Relaxed structures from a DFT study of one Ta atom on free-standing pristine monolayer 1H-WS2

They can include metastable forms and reference structures, such as a clean host or a free molecule. Learned potentials proposed many of the starting structures, and made any amorphous part.

A slab (S54TaW27, net moment 3 μB), relaxed in r2SCAN+rVV10:
82
Lattice="14.2655 8.2362 0 -14.2655 8.2362 0 0 0 17" pbc="T T F"
S -1.575 0.921 6.21
S 1.573 0.921 6.211
S -0.001 3.647 6.211
S -6.341 3.662 6.165
S -3.171 3.66 6.176
S 3.169 3.66 6.176
S 6.339 3.662 6.165
S -7.932 6.409 6.165
S -4.758 6.404 6.165
S -1.587 6.4 6.171
S 1.585 6.4 6.171
S 4.755 6.404 6.165
S 7.93 6.409 6.165
S 11.1 6.408 6.171
S -0.001 9.145 6.165
S 3.169 9.15 6.162
S -9.516 9.155 6.171
S -6.342 9.152 6.162
S -3.171 9.15 6.161
S 6.34 9.152 6.162
S 9.513 9.155 6.171
S -4.755 11.897 6.162
S -1.584 11.897 6.165
S 1.582 11.897 6.165
S 4.753 11.898 6.162
S -0.001 14.643 6.176
S 3.163 14.644 6.171
W -3.183 1.839 7.744
W 3.18 1.839 7.744
W -7.929 4.577 7.726
W -4.762 4.579 7.733
W -1.6 4.581 7.744
W 1.598 4.581 7.744
W 4.759 4.578 7.733
W 7.926 4.576 7.726
W -9.514 7.322 7.734
W -6.343 7.322 7.726
W -3.174 7.324 7.729
W -0.001 7.318 7.733
W 3.172 7.324 7.729
W 6.341 7.322 7.726
W 9.511 7.322 7.733
W -7.922 10.068 7.729
W -4.756 10.066 7.724
W -1.587 10.064 7.726
W 1.584 10.064 7.726
W 4.754 10.067 7.725
W 7.92 10.068 7.729
W -3.172 12.808 7.729
W -0.001 12.806 7.734
W 3.17 12.808 7.729
W -1.584 15.543 7.745
W 1.582 15.543 7.745
W -0.001 1.83 7.777
S -3.186 3.669 9.311
S 3.184 3.669 9.311
S 6.346 3.663 9.293
S -7.926 6.406 9.291
S -4.761 6.411 9.293
S -1.594 6.42 9.3
S 1.591 6.42 9.301
S 4.759 6.411 9.293
S 7.924 6.406 9.291
S -9.495 9.151 9.301
S -6.338 9.151 9.29
S -3.173 9.154 9.29
S -0.001 9.151 9.291
S 3.171 9.154 9.29
S 6.336 9.151 9.29
S 9.493 9.151 9.301
S -4.758 11.894 9.29
S -1.588 11.889 9.293
S 1.586 11.889 9.293
S 4.755 11.894 9.29
S 7.917 11.899 9.293
S -3.18 14.629 9.301
S -0.001 14.625 9.312
S 3.178 14.629 9.301
S -0.002 3.729 9.384
S -12.623 9.117 9.383
S 12.622 9.119 9.379
Ta 0.001 1.832 10.839

A slab (S54TaW27, net moment 3 μB), relaxed in r2SCAN+rVV10:
82
Lattice="14.2655 8.2362 0 -14.2655 8.2362 0 0 0 17" pbc="T T F"
S 1.555 0.898 5.789
S -0.008 3.724 5.798
S 12.628 9.124 5.829
S -0.05 14.611 5.829
S 3.22 14.604 5.798
S -3.195 3.648 5.863
S 3.15 3.611 5.875
S 6.316 3.647 5.89
S -7.926 6.397 5.865
S -4.771 6.402 5.877
S -1.608 6.417 5.865
S 1.577 6.411 5.865
S 4.739 6.383 5.885
S 7.908 6.393 5.894
S 11.07 6.392 5.881
S -6.369 9.149 5.885
S -0.021 9.15 5.876
S 3.158 9.14 5.877
S 6.329 9.131 5.886
S 9.498 9.148 5.887
S -9.564 9.159 5.875
S -3.194 9.152 5.886
S -4.775 11.889 5.894
S -1.595 11.889 5.887
S 1.561 11.882 5.863
S 4.753 11.872 5.865
S 7.913 11.88 5.876
W -0.03 1.864 7.309
W 1.599 15.516 7.309
W -3.171 1.835 7.435
W 3.06 1.768 7.44
W 4.722 4.547 7.444
W -4.77 4.568 7.437
W -1.6 4.573 7.409
W 1.566 4.564 7.411
W -9.53 7.311 7.411
W -6.358 7.314 7.44
W -3.187 7.317 7.441
W -0.015 7.316 7.431
W 3.155 7.31 7.44
W 12.67 7.315 7.415
W -7.967 10.053 7.444
W -1.601 10.06 7.449
W 1.57 10.058 7.437
W 4.743 10.055 7.441
W 7.911 10.057 7.449
W 0.003 12.809 7.435
W 3.16 12.801 7.409
W 6.328 12.802 7.431
W 7.902 4.563 7.456
W 6.32 7.304 7.453
W 9.499 7.315 7.452
W -4.781 10.058 7.453
W -3.181 12.806 7.452
S -1.543 0.9 9.024
S 0.001 3.634 8.952
S 3.107 3.601 8.989
S 6.304 3.64 9.013
S -3.174 3.667 8.992
S -11.119 6.421 8.952
S -7.952 6.401 8.989
S -4.772 6.398 9.002
S -1.595 6.389 8.992
S 1.567 6.386 8.99
S 4.725 6.38 9.01
S 7.909 6.397 9.017
S 11.094 6.406 9.003
S -9.594 9.127 8.989
S -6.378 9.139 9.01
S -3.189 9.142 9.011
S -0.011 9.14 9.004
S 3.154 9.141 9.002
S 6.322 9.14 9.011
S 9.508 9.153 9.006
S -4.772 11.888 9.017
S -1.585 11.895 9.006
S 1.588 11.891 8.992
S 4.736 11.897 8.992
S 7.909 11.893 9.003
S 0.008 14.687 9.024
Ta 0.916 0.53 9.449
S 2.029 1.172 11.211

A slab (S54TaW27, net moment 3 μB), relaxed in r2SCAN+rVV10:
82
Lattice="14.2655 8.2362 0 -14.2655 8.2362 0 0 0 17" pbc="T T F"
S 1.584 0.916 5.779
S -6.342 3.661 5.784
S -3.173 3.662 5.782
S -0.005 3.673 5.769
S 3.172 3.673 5.768
S 6.34 3.662 5.782
S -7.925 6.405 5.783
S -4.756 6.407 5.784
S -1.588 6.409 5.783
S 1.584 6.409 5.783
S 4.756 6.409 5.783
S 7.924 6.407 5.784
S 11.092 6.405 5.783
S -9.5 9.148 5.768
S 12.667 9.149 5.769
S -6.338 9.152 5.783
S -3.171 9.152 5.786
S -0.002 9.152 5.784
S 3.169 9.152 5.784
S 6.339 9.152 5.786
S 9.506 9.152 5.783
S -4.756 11.897 5.784
S -1.588 11.894 5.783
S 1.584 11.896 5.782
S 4.756 11.894 5.783
S -0.01 14.634 5.768
S 3.178 14.634 5.768
W -0.02 1.841 7.323
W 3.187 1.841 7.322
W -7.927 4.575 7.347
W -4.757 4.577 7.347
W -1.585 4.578 7.343
W 1.584 4.572 7.34
W 4.752 4.578 7.343
W 7.925 4.577 7.347
W -9.515 7.323 7.34
W -6.341 7.322 7.347
W -3.172 7.322 7.349
W -0.002 7.322 7.347
W 3.17 7.322 7.347
W 6.339 7.321 7.349
W 9.508 7.322 7.347
W 12.682 7.323 7.34
W -7.926 10.064 7.343
W -4.756 10.068 7.349
W -1.586 10.066 7.349
W 1.584 10.066 7.347
W 4.753 10.066 7.349
W 7.924 10.067 7.349
W 11.093 10.064 7.344
W -3.171 12.812 7.347
W -0.004 12.813 7.343
W 3.171 12.813 7.343
W 1.584 15.537 7.321
S -1.58 0.917 8.906
S 1.584 0.915 8.884
S -6.342 3.662 8.912
S -3.17 3.66 8.907
S 0.001 3.655 8.906
S 3.167 3.655 8.906
S 6.337 3.66 8.907
S -11.101 6.412 8.906
S -7.931 6.409 8.907
S -4.758 6.406 8.912
S -1.586 6.405 8.911
S 1.584 6.401 8.907
S 4.753 6.405 8.911
S 7.925 6.406 8.912
S 11.098 6.409 8.907
S -9.518 9.153 8.906
S -6.343 9.152 8.911
S -3.172 9.152 8.912
S 0 9.151 8.912
S 3.168 9.151 8.912
S 6.339 9.152 8.912
S 9.51 9.152 8.911
S -4.756 11.898 8.912
S -1.586 11.898 8.911
S 1.584 11.899 8.907
S 4.753 11.898 8.911
S 0.003 14.648 8.906
Ta -12.66 9.106 11.232

A slab (S54TaW27, net moment 1 μB), relaxed in r2SCAN+rVV10:
82
Lattice="14.2655 8.2362 0 -14.2655 8.2362 0 0 0 17" pbc="T T F"
S -1.586 0.95 5.79
S -3.173 3.719 5.829
S 0.001 3.719 5.829
S -12.623 9.126 5.798
S 9.451 9.126 5.798
S -6.342 3.688 5.863
S 3.17 3.688 5.863
S 6.343 3.675 5.876
S -11.088 6.41 5.865
S -7.917 6.424 5.875
S -4.759 6.418 5.887
S -1.586 6.434 5.881
S 1.587 6.418 5.887
S 4.746 6.423 5.875
S 7.917 6.41 5.865
S 11.128 6.447 5.875
S -9.49 9.165 5.865
S -6.329 9.17 5.886
S -3.168 9.171 5.894
S -0.004 9.171 5.894
S 3.157 9.17 5.886
S 6.318 9.164 5.865
S -4.744 11.922 5.885
S -1.586 11.923 5.89
S 1.572 11.922 5.885
S 4.75 11.912 5.876
S -0.034 14.683 5.875
W 0.043 1.839 7.309
W 11.051 10.075 7.309
W 3.174 1.844 7.409
W -7.927 4.592 7.436
W -4.76 4.574 7.435
W -1.586 4.587 7.415
W 1.588 4.574 7.435
W 4.755 4.591 7.436
W 7.927 4.594 7.439
W -12.682 7.342 7.411
W -9.508 7.335 7.431
W -6.34 7.337 7.449
W 3.168 7.337 7.449
W 6.336 7.335 7.43
W 9.511 7.342 7.41
W 12.68 7.446 7.439
W -7.922 10.082 7.441
W 4.75 10.082 7.441
W 7.919 10.08 7.408
W 3.167 12.83 7.44
W -3.162 12.854 7.444
W -0.01 12.854 7.445
W -3.171 7.333 7.453
W -0.001 7.333 7.453
W -4.751 10.092 7.453
W -1.586 10.092 7.457
W 1.579 10.092 7.453
S 1.56 0.927 8.951
S -3.137 3.631 9.024
S -0.035 3.631 9.024
S 3.176 3.66 8.992
S 6.341 3.678 9.002
S -11.105 6.43 8.989
S -7.931 6.421 9.003
S -4.758 6.406 9.006
S -1.586 6.406 9.004
S 1.587 6.406 9.006
S 4.759 6.42 9.003
S 7.933 6.43 8.989
S 11.115 6.49 8.988
S -9.521 9.167 8.991
S -6.34 9.172 9.011
S -3.171 9.169 9.017
S -0.001 9.169 9.017
S 3.169 9.172 9.011
S 6.349 9.167 8.991
S 9.533 9.163 8.951
S -4.748 11.935 9.009
S -1.586 11.938 9.014
S 1.576 11.935 9.01
S 4.753 11.914 9.001
S 7.917 11.896 8.992
S -0.022 14.727 8.989
Ta -1.586 1.684 9.449
S 12.669 8.635 11.21

A slab (S54TaW27, net moment 3 μB), relaxed in r2SCAN+rVV10:
82
Lattice="14.2655 8.2362 0 -14.2655 8.2362 0 0 0 17" pbc="T T F"
S -1.586 0.937 5.793
S -3.173 3.707 5.832
S 0.001 3.706 5.833
S -12.624 9.114 5.802
S 9.451 9.113 5.801
S -6.343 3.675 5.866
S 3.17 3.675 5.867
S 6.343 3.663 5.88
S -7.918 6.411 5.878
S -4.759 6.405 5.89
S -1.586 6.421 5.884
S 1.587 6.405 5.891
S 4.746 6.411 5.879
S 7.916 6.397 5.868
S 11.127 6.435 5.878
S -9.491 9.152 5.868
S -6.329 9.158 5.889
S -3.168 9.159 5.897
S -0.004 9.159 5.897
S 3.157 9.157 5.89
S 6.319 9.152 5.869
S -4.744 11.909 5.888
S -1.586 11.91 5.893
S 1.572 11.909 5.888
S 4.75 11.899 5.88
S 3.176 14.633 5.868
S -0.034 14.671 5.878
W 0.042 1.827 7.315
W 11.051 10.062 7.312
W 3.174 1.831 7.412
W -7.927 4.579 7.44
W -4.761 4.562 7.437
W -1.586 4.575 7.418
W 1.588 4.561 7.439
W 4.755 4.579 7.44
W 7.927 4.581 7.443
W -12.683 7.33 7.415
W -9.508 7.323 7.434
W 6.336 7.323 7.434
W 9.511 7.329 7.414
W 12.679 7.433 7.442
W -7.922 10.07 7.444
W 4.75 10.07 7.444
W 7.92 10.067 7.412
W -3.162 12.842 7.447
W -0.01 12.841 7.447
W 3.166 12.817 7.443
W -6.34 7.325 7.451
W -3.171 7.32 7.455
W -0.001 7.32 7.456
W 3.168 7.325 7.452
W -4.751 10.079 7.456
W -1.586 10.079 7.459
W 1.579 10.079 7.456
S 1.561 0.914 8.955
S -3.139 3.62 9.026
S -0.036 3.619 9.029
S 3.176 3.647 8.995
S 6.34 3.666 9.005
S -11.105 6.418 8.993
S -7.931 6.408 9.006
S -4.759 6.394 9.009
S -1.587 6.394 9.007
S 1.586 6.394 9.01
S 4.759 6.408 9.007
S 7.933 6.418 8.993
S 11.115 6.477 8.992
S -9.521 9.154 8.995
S -6.341 9.159 9.014
S -3.171 9.157 9.02
S -0.002 9.157 9.02
S 3.168 9.159 9.014
S 6.349 9.155 8.995
S 9.535 9.15 8.955
S -4.748 11.922 9.012
S -1.586 11.925 9.016
S 1.576 11.922 9.013
S 4.753 11.902 9.005
S 7.917 11.884 8.995
S -0.022 14.713 8.991
Ta -1.589 1.673 9.451
S 12.691 8.616 11.207

A slab (S54TaW27, net moment 3 μB), relaxed in r2SCAN+rVV10:
82
Lattice="14.2655 8.2362 0 -14.2655 8.2362 0 0 0 17" pbc="T T F"
S -9.267 8.981 6.838
S 9.228 8.983 6.836
S 0.015 3.893 6.91
S -7.827 6.306 6.927
S -4.702 6.349 6.939
S 7.795 6.308 6.926
S -11.033 6.373 6.94
S 4.677 6.359 6.938
S 10.985 6.354 6.94
S -1.586 6.614 6.857
S 1.564 6.649 6.851
S 12.394 9.01 6.862
S -12.472 9.062 6.912
S -6.261 9.091 6.929
S 6.225 9.097 6.927
S -3.171 9.208 6.928
S 3.141 9.225 6.927
S -0.02 9.292 6.923
S -7.979 11.83 6.936
S 7.952 11.827 6.938
S -4.807 11.876 6.926
S 4.77 11.89 6.927
S -1.616 11.956 6.934
S 1.578 11.961 6.935
S -0.024 14.685 6.943
S -3.088 3.56 7.013
S 3.068 3.576 7.005
Ta -1.271 2.384 8.501
W 1.321 2.511 8.501
W -4.721 4.509 8.5
W 4.708 4.522 8.501
W -1.57 4.945 8.501
W 1.553 5.003 8.501
W -9.373 7.228 8.501
W 9.337 7.228 8.5
W -6.272 7.257 8.5
W 6.241 7.264 8.5
W -3.158 7.388 8.5
W 3.139 7.406 8.501
W -0.017 7.494 8.501
W -10.697 9.754 8.501
W 10.661 9.762 8.5
W -7.84 9.98 8.501
W 7.801 9.973 8.5
W -4.746 10.066 8.5
W -1.605 10.145 8.5
W 1.567 10.15 8.5
W 4.714 10.08 8.5
W -6.412 12.741 8.5
W 6.382 12.742 8.5
W -3.244 12.796 8.5
W 3.202 12.81 8.5
W -0.02 12.865 8.5
W -1.68 15.487 8.5
W 1.621 15.5 8.501
S -3.088 3.56 9.987
S 3.068 3.576 9.998
S 0.015 3.893 10.092
S -7.826 6.306 10.074
S -4.702 6.349 10.061
S 7.795 6.308 10.075
S -11.033 6.373 10.061
S 4.678 6.359 10.063
S 10.985 6.354 10.06
S -1.586 6.614 10.144
S 12.394 9.009 10.14
S -12.472 9.062 10.09
S -6.261 9.091 10.072
S 6.225 9.097 10.073
S -3.171 9.208 10.072
S 3.141 9.225 10.073
S -0.02 9.292 10.078
S -7.978 11.83 10.065
S 7.952 11.826 10.063
S -4.807 11.876 10.075
S 4.771 11.89 10.074
S -1.616 11.956 10.066
S 1.578 11.961 10.065
S -0.024 14.685 10.058
S 1.564 6.65 10.15
S -9.266 8.98 10.164
S 9.228 8.982 10.164

A slab (S54TaW27, net moment 3 μB), relaxed in r2SCAN+rVV10:
82
Lattice="14.2655 8.2362 0 -14.2655 8.2362 0 0 0 17" pbc="T T F"
S 0.185 4.363 6.575
S 12.168 8.644 6.583
Ta -0.75 2.266 6.887
S -3.043 3.584 6.893
S -4.738 6.417 7.029
S -1.573 6.578 7.024
S 9.365 9.053 7.023
S 7.924 11.875 7.029
S 3.2 3.665 7.127
S -11.123 6.426 7.139
S -7.938 6.413 7.081
S 7.878 6.351 7.127
S 1.686 6.56 7.134
S 6.302 9.128 7.116
S -9.542 9.164 7.14
S -6.345 9.151 7.108
S -3.171 9.194 7.116
S 0.023 9.218 7.126
S 3.183 9.192 7.149
S -7.933 11.885 7.142
S -4.785 11.864 7.149
S 1.59 11.908 7.14
S 4.753 11.9 7.106
S -3.253 14.478 7.133
S 0.01 14.613 7.125
S 4.759 6.413 7.151
S -1.591 11.889 7.15
S 1.415 1.013 7.273
W -4.697 4.542 8.526
W -1.454 4.689 8.453
W 11.058 9.894 8.454
W -7.897 4.573 8.63
W 1.608 4.655 8.611
W -6.325 7.296 8.63
W -3.167 7.332 8.626
W 7.916 10.056 8.626
W -1.641 15.496 8.611
W 3.164 1.853 8.733
W 4.758 4.579 8.708
W -9.508 7.319 8.677
W 6.339 7.312 8.705
W 9.464 7.274 8.661
W 0.017 7.384 8.66
W 3.213 7.381 8.728
W -7.923 10.047 8.689
W -4.769 10.043 8.696
W -1.578 10.07 8.704
W 1.598 10.095 8.716
W 4.768 10.089 8.695
W -3.201 12.745 8.728
W -6.359 12.784 8.717
W -0.002 12.807 8.706
W 3.187 12.818 8.687
W 1.561 15.548 8.731
W 0.054 1.804 9.116
S -3.054 3.593 9.966
S -6.25 3.674 10.146
S -4.722 6.32 10.147
S 3.144 3.701 10.249
S -0.002 3.845 10.226
S -7.893 6.387 10.206
S -1.582 6.396 10.165
S 1.599 6.443 10.229
S -6.34 9.091 10.237
S -3.173 9.115 10.241
S 12.523 9.063 10.224
S 6.369 9.172 10.241
S 9.519 9.152 10.166
S 4.806 11.926 10.236
S -3.195 14.611 10.23
S -0.049 14.642 10.248
S 4.772 6.408 10.286
S 7.919 6.392 10.27
S -9.489 9.139 10.255
S 0.008 9.163 10.269
S 3.195 9.202 10.289
S -4.786 11.849 10.289
S -7.94 11.865 10.272
S -1.578 11.88 10.284
S 1.604 11.924 10.27
S 3.19 14.628 10.254
S -12.504 9.046 10.425

A slab (S54TaW27, net moment 1 μB), relaxed in r2SCAN+rVV10:
82
Lattice="14.2655 8.2362 0 -14.2655 8.2362 0 0 0 17" pbc="T T F"
S -6.349 3.668 6.323
S -3.173 3.678 6.335
S -7.933 6.414 6.338
S -4.755 6.425 6.33
S -1.585 6.408 6.346
S 1.574 6.4 6.345
S 4.74 6.394 6.331
S 7.909 6.398 6.337
S -6.342 9.163 6.346
S 3.16 9.152 6.337
S 6.329 9.153 6.324
S 9.501 9.155 6.329
S -7.927 11.894 6.348
S -1.573 0.955 6.378
S 0.007 3.644 6.375
S 3.159 3.642 6.366
S -12.687 9.111 6.438
S -9.529 9.158 6.369
S -3.161 9.169 6.364
S -0.015 9.162 6.367
S -4.737 11.899 6.376
S -1.555 11.92 6.435
S 1.563 11.918 6.411
S 4.733 11.908 6.35
S -3.197 14.612 6.379
S 3.138 14.65 6.413
S -0.057 14.673 6.611
W -3.199 1.86 7.906
W -7.925 4.577 7.897
W -4.768 4.593 7.888
W -1.592 4.583 7.914
W 1.587 4.583 7.925
W 4.751 4.574 7.91
W 7.915 4.577 7.916
W -9.492 7.322 7.927
W -6.34 7.327 7.899
W -3.172 7.324 7.909
W -0.003 7.319 7.915
W 3.166 7.316 7.899
W 6.32 7.321 7.89
W 9.472 7.329 7.908
W 1.593 10.047 7.925
W -7.926 10.069 7.917
W -4.761 10.061 7.925
W 4.754 10.063 7.897
W 7.913 10.073 7.889
W 0.013 1.84 7.968
W 3.17 1.833 7.958
W 12.507 7.424 7.969
W -1.588 10.063 7.956
W -3.17 12.795 7.967
W 3.181 12.804 7.957
W -12.63 7.319 8.055
W 0.026 12.764 8.053
S -6.343 3.665 9.453
S -3.201 3.694 9.464
S -0.001 3.7 9.496
S 3.176 3.681 9.494
S 6.334 3.664 9.478
S -10.986 6.393 9.538
S -7.9 6.399 9.47
S -4.762 6.41 9.462
S -1.592 6.409 9.476
S 1.588 6.415 9.477
S 4.748 6.409 9.463
S 7.882 6.415 9.466
S -6.347 9.143 9.478
S -3.185 9.134 9.493
S 0.007 9.13 9.495
S 3.188 9.131 9.469
S -9.49 9.154 9.497
S 6.335 9.151 9.454
S 9.477 9.17 9.466
S 1.65 11.804 9.536
S -4.788 11.878 9.496
S 4.785 11.878 9.479
S 1.601 0.942 9.562
S -1.624 1.056 9.563
S 10.964 6.371 9.564
S -1.601 11.866 9.561
S 0.463 14.368 9.948
Ta -1.372 15.446 10.677

A slab (S54TaW27, net moment 3 μB), relaxed in r2SCAN+rVV10:
82
Lattice="14.2655 8.2362 0 -14.2655 8.2362 0 0 0 17" pbc="T T F"
S -1.59 0.985 5.798
S -4.818 11.865 5.798
S -1.547 11.872 5.83
S -3.152 14.631 5.79
S 0.04 14.621 5.83
S -3.175 3.672 5.865
S 0.01 3.678 5.865
S 3.173 3.663 5.877
S 6.328 3.658 5.865
S -11.096 6.409 5.888
S -7.927 6.392 5.886
S -4.756 6.401 5.877
S -1.577 6.411 5.876
S 1.595 6.414 5.887
S 4.771 6.411 5.885
S 7.966 6.42 5.875
S -12.668 9.145 5.863
S -9.511 9.141 5.876
S -6.351 9.133 5.865
S -3.159 9.143 5.864
S -0.004 9.15 5.888
S 6.351 9.145 5.89
S 9.517 9.108 5.875
S 3.177 9.15 5.895
S 1.597 11.889 5.882
S 4.759 11.89 5.895
S 7.929 11.88 5.885
W 12.697 7.361 7.309
W -3.196 12.777 7.31
W 0.002 1.834 7.409
W -4.753 4.571 7.44
W -1.583 4.577 7.431
W 1.589 4.578 7.441
W 4.76 4.575 7.44
W -12.692 7.332 7.435
W -9.509 7.318 7.449
W -6.341 7.316 7.441
W -3.169 7.319 7.437
W 0.003 7.321 7.449
W 6.369 7.314 7.445
W 9.606 7.265 7.439
W 7.945 10.044 7.445
W -11.093 10.065 7.437
W -7.926 10.063 7.431
W -4.758 10.062 7.409
W -1.601 10.07 7.436
W 11.101 10.061 7.411
W -6.333 12.808 7.411
W -0.002 12.812 7.416
W 3.182 7.319 7.454
W 1.583 10.067 7.453
W 4.765 10.06 7.457
W 3.168 12.813 7.453
W 6.348 12.801 7.453
S 1.576 0.928 8.992
S -3.165 3.647 8.99
S -0.003 3.65 8.992
S 3.174 3.659 9.002
S -11.106 6.414 9.007
S -7.92 6.401 9.011
S -4.752 6.402 9.002
S -1.587 6.401 9.004
S 1.591 6.403 9.011
S 4.78 6.4 9.01
S 7.997 6.388 8.989
S 3.174 9.149 9.017
S 6.364 9.137 9.014
S 9.561 9.097 8.989
S 12.666 9.131 8.952
S -9.507 9.154 9.004
S -6.334 9.158 8.992
S -3.186 9.152 8.992
S -0.013 9.156 9.007
S -7.912 11.898 8.99
S -4.745 11.918 8.952
S -1.606 11.948 9.026
S 1.573 11.903 9.005
S 4.759 11.894 9.017
S 7.942 11.877 9.01
S -0.054 14.634 9.025
Ta -2.516 14.265 9.449
S 10.633 6.668 11.21

A slab (S54TaW27, net moment 3 μB), relaxed in r2SCAN+rVV10:
82
Lattice="14.2655 8.2362 0 -14.2655 8.2362 0 0 0 17" pbc="T T F"
S -1.588 0.961 5.833
S 1.586 0.962 5.831
S -3.229 14.604 5.801
S 3.227 14.604 5.801
S -0.002 14.664 5.793
S -6.333 3.666 5.878
S -3.174 3.659 5.89
S -0.001 3.676 5.883
S 3.172 3.66 5.889
S 6.331 3.666 5.877
S -7.906 6.407 5.868
S -4.744 6.412 5.889
S -1.583 6.413 5.897
S 1.581 6.414 5.896
S 4.742 6.413 5.888
S 7.904 6.407 5.867
S -9.51 9.166 5.865
S -6.337 9.153 5.879
S -3.159 9.164 5.887
S -0.001 9.165 5.892
S 3.157 9.164 5.887
S 6.335 9.154 5.879
S 9.508 9.166 5.866
S -4.764 11.888 5.868
S -1.553 11.926 5.878
S 1.551 11.926 5.877
S 4.762 11.888 5.868
W -12.638 7.317 7.311
W 12.637 7.317 7.314
W -0.001 1.83 7.418
W -7.923 4.578 7.434
W 7.921 4.578 7.433
W -9.507 7.322 7.412
W -6.337 7.324 7.444
W 6.335 7.324 7.443
W 9.504 7.322 7.411
W -11.092 10.052 7.437
W -7.926 10.07 7.439
W -4.754 10.072 7.442
W -1.577 10.096 7.447
W 1.575 10.096 7.447
W 4.752 10.072 7.442
W 7.924 10.07 7.439
W 11.091 10.052 7.438
W -3.17 12.821 7.414
W 3.168 12.82 7.414
W 0 12.923 7.442
W -4.755 4.58 7.452
W -1.586 4.575 7.455
W 1.584 4.575 7.455
W 4.753 4.58 7.451
W -3.166 7.334 7.456
W -0.001 7.334 7.459
W 3.164 7.334 7.455
S -3.173 3.648 9.009
S -0.001 3.648 9.006
S 3.171 3.648 9.008
S -6.346 3.663 9.006
S 6.344 3.663 9.005
S -7.936 6.409 8.994
S -4.755 6.414 9.014
S -1.586 6.411 9.019
S 1.584 6.411 9.019
S 4.753 6.414 9.013
S 7.934 6.409 8.994
S -12.714 9.11 9.025
S -9.504 9.139 8.994
S 9.502 9.138 8.995
S 12.714 9.11 9.028
S -6.34 9.157 9.004
S -3.163 9.177 9.012
S -0.001 9.179 9.016
S 3.161 9.177 9.012
S 6.338 9.156 9.004
S -4.748 11.909 8.992
S 4.746 11.909 8.992
S -1.565 11.967 8.991
S 1.563 11.968 8.992
S -3.148 14.641 8.954
S 3.144 14.641 8.955
Ta 0.001 15.398 9.451
S -0.016 14.108 11.207

A slab (S54TaW27, net moment 5 μB), relaxed in r2SCAN+rVV10:
82
Lattice="14.2655 8.2362 0 -14.2655 8.2362 0 0 0 17" pbc="T T F"
S -1.597 1.283 6.674
S 0.32 14.442 6.673
S -3.397 14.508 6.721
S 3.169 3.644 6.886
S -6.331 3.661 6.882
S -3.192 3.721 6.899
S 0.018 3.718 6.889
S -11.031 6.387 6.89
S -7.906 6.402 6.88
S -4.751 6.434 6.875
S -1.581 6.432 6.877
S 1.595 6.418 6.88
S 4.757 6.39 6.879
S 7.907 6.408 6.901
S -12.715 9.127 6.949
S 3.199 9.134 6.876
S 6.356 9.145 6.883
S -9.521 9.153 6.886
S -6.349 9.156 6.879
S -3.164 9.163 6.883
S 0.008 9.153 6.882
S 9.52 9.163 6.919
S 1.631 11.841 6.899
S -7.929 11.891 6.884
S -4.76 11.875 6.901
S -1.566 11.896 6.92
S 4.784 11.881 6.877
W -1.507 15.596 7.36
W -7.909 4.57 8.446
W -4.767 4.619 8.447
W 1.602 4.598 8.448
W 4.752 4.565 8.449
W -9.478 7.318 8.448
W -6.334 7.331 8.443
W -3.165 7.34 8.446
W 0.007 7.332 8.445
W 3.185 7.315 8.443
W 6.327 7.315 8.449
W 1.62 10.029 8.447
W -7.933 10.064 8.449
W -4.763 10.053 8.449
W 4.777 10.056 8.446
W -3.176 1.898 8.473
W -0.051 1.916 8.472
W -1.579 4.624 8.452
W 9.493 7.319 8.472
W -11.102 10.059 8.459
W -1.576 10.061 8.455
W 7.928 10.071 8.455
W -6.354 12.801 8.454
W -3.178 12.795 8.472
W 0.061 12.768 8.473
W 3.22 12.787 8.453
W 1.639 15.464 8.472
Ta -1.5 15.601 9.733
S -6.334 3.67 10.016
S -3.2 3.746 10.011
S 0.026 3.743 10.02
S 3.17 3.654 10.018
S -11.006 6.382 10.02
S -7.901 6.402 10.01
S -4.754 6.437 10.013
S -1.581 6.439 10.018
S 1.597 6.422 10.01
S 4.752 6.393 10.013
S 7.884 6.403 10.012
S -12.709 9.131 9.991
S -9.512 9.149 10.018
S -6.349 9.15 10.013
S 0.014 9.147 10.015
S 3.201 9.13 10.013
S 6.348 9.145 10.017
S -3.168 9.156 10.016
S 9.508 9.171 10.014
S 1.648 11.822 10.011
S -7.934 11.888 10.017
S -4.775 11.858 10.012
S -1.565 11.88 10.013
S 4.79 11.878 10.018
S -1.6 1.362 10.325
S 0.385 14.4 10.327
S -3.455 14.474 10.273
